Relaxed crystal structures

BaCO3 (R3m), relaxed in r2SCAN+rVV10:
{"group": "R3m", "cell": {"a": 5.371, "c": 8.653}, "sites": [["Ba", "3a", 0, 0, 0], ["C", "3a", 0, 0, 0.4341], ["O", "9b", 0.1385, 0.8615, 0.4309]]}

PaOF3 (R-3c), relaxed in r2SCAN+rVV10:
{"group": "R-3c", "cell": {"a": 7.226, "c": 8.222}, "sites": [["Pa", "6b", 0, 0, 0], ["O", "6a", 0, 0, 0.25], ["F", "18e", 0.398, 0, 0.25]]}

HfF4 (R3m), relaxed in r2SCAN+rVV10:
{"group": "R3m", "cell": {"a": 6.13, "c": 5.659}, "sites": [["Hf", "3a", 0, 0, 0], ["F", "3a", 0, 0, 0.3398], ["F", "9b", 0.1447, 0.8553, 0.7453]]}

UNF3 (R-3c), relaxed in r2SCAN+rVV10:
{"group": "R-3c", "cell": {"a": 7.242, "c": 7.843}, "sites": [["U", "6b", 0, 0, 0], ["N", "6a", 0, 0, 0.25], ["F", "18e", 0.4027, 0, 0.25]]}

UNF3 (P212121), no spin, relaxed in r2SCAN+rVV10:
{"group": "P2_12_12_1", "cell": {"a": 4.453, "b": 7.68, "c": 7.63}, "sites": [["U", "4a", 0.1917, 0.0248, 0.3535], ["N", "4a", 0.2138, 0.9487, 0.5987], ["F", "4a", 0.1362, 0.7565, 0.2818], ["F", "4a", 0.1372, 0.7322, 0.925], ["F", "4a", 0.1845, 0.5338, 0.6319]]}

SrCO3 (R3m), relaxed in r2SCAN+rVV10:
{"group": "R3m", "cell": {"a": 5.122, "c": 8.231}, "sites": [["Sr", "3a", 0, 0, 0], ["C", "3a", 0, 0, 0.4375], ["O", "9b", 0.1449, 0.8551, 0.4333]]}

InPaO3 (R3m), relaxed in r2SCAN+rVV10:
{"group": "R3m", "cell": {"a": 6.22, "c": 7.335}, "sites": [["In", "3a", 0, 0, 0], ["Pa", "3a", 0, 0, 0.4666], ["O", "9b", 0.1536, 0.8464, 0.2687]]}

AgPaO3 (R-3c), relaxed in r2SCAN+rVV10:
{"group": "R-3c", "cell": {"a": 5.808, "c": 15.048}, "sites": [["Ag", "6a", 0, 0, 0.25], ["Pa", "6b", 0, 0, 0], ["O", "18e", 0.3946, 0, 0.25]]}

NaPaO3 (R3c), relaxed in r2SCAN+rVV10:
{"group": "R3c", "cell": {"a": 5.814, "c": 14.919}, "sites": [["Na", "6a", 0, 0, 0.28], ["Pa", "6a", 0, 0, 0.0046], ["O", "18b", 0.4005, 0.0122, 0.2482]]}

BaThO3 (R3c), relaxed in r2SCAN+rVV10:
{"group": "R3c", "cell": {"a": 6.392, "c": 15.42}, "sites": [["Ba", "6a", 0, 0, 0.275], ["Th", "6a", 0, 0, 0.0193], ["O", "18b", 0.4183, 0.0084, 0.2646]]}

LaBO3 (R3m), relaxed in r2SCAN+rVV10:
{"group": "R3m", "cell": {"a": 5.116, "c": 7.917}, "sites": [["La", "3a", 0, 0, 0], ["B", "3a", 0, 0, 0.4443], ["O", "9b", 0.1541, 0.8459, 0.4331]]}

BaThO3 (Pnma), relaxed in r2SCAN+rVV10:
{"group": "Pnma", "cell": {"a": 6.374, "b": 8.965, "c": 6.332}, "sites": [["Ba", "4c", 0.0316, 0.25, 0.4906], ["Th", "4a", 0, 0, 0], ["O", "4c", 0.4709, 0.25, 0.594], ["O", "8d", 0.2102, 0.5506, 0.7104]]}

BaThO3 (R-3), relaxed in r2SCAN+rVV10:
{"group": "R-3", "cell": {"a": 6.334, "c": 16.579}, "sites": [["Ba", "6c", 0, 0, 0.3698], ["Th", "6c", 0, 0, 0.1494], ["O", "18f", 0.3031, 0.0402, 0.2403]]}
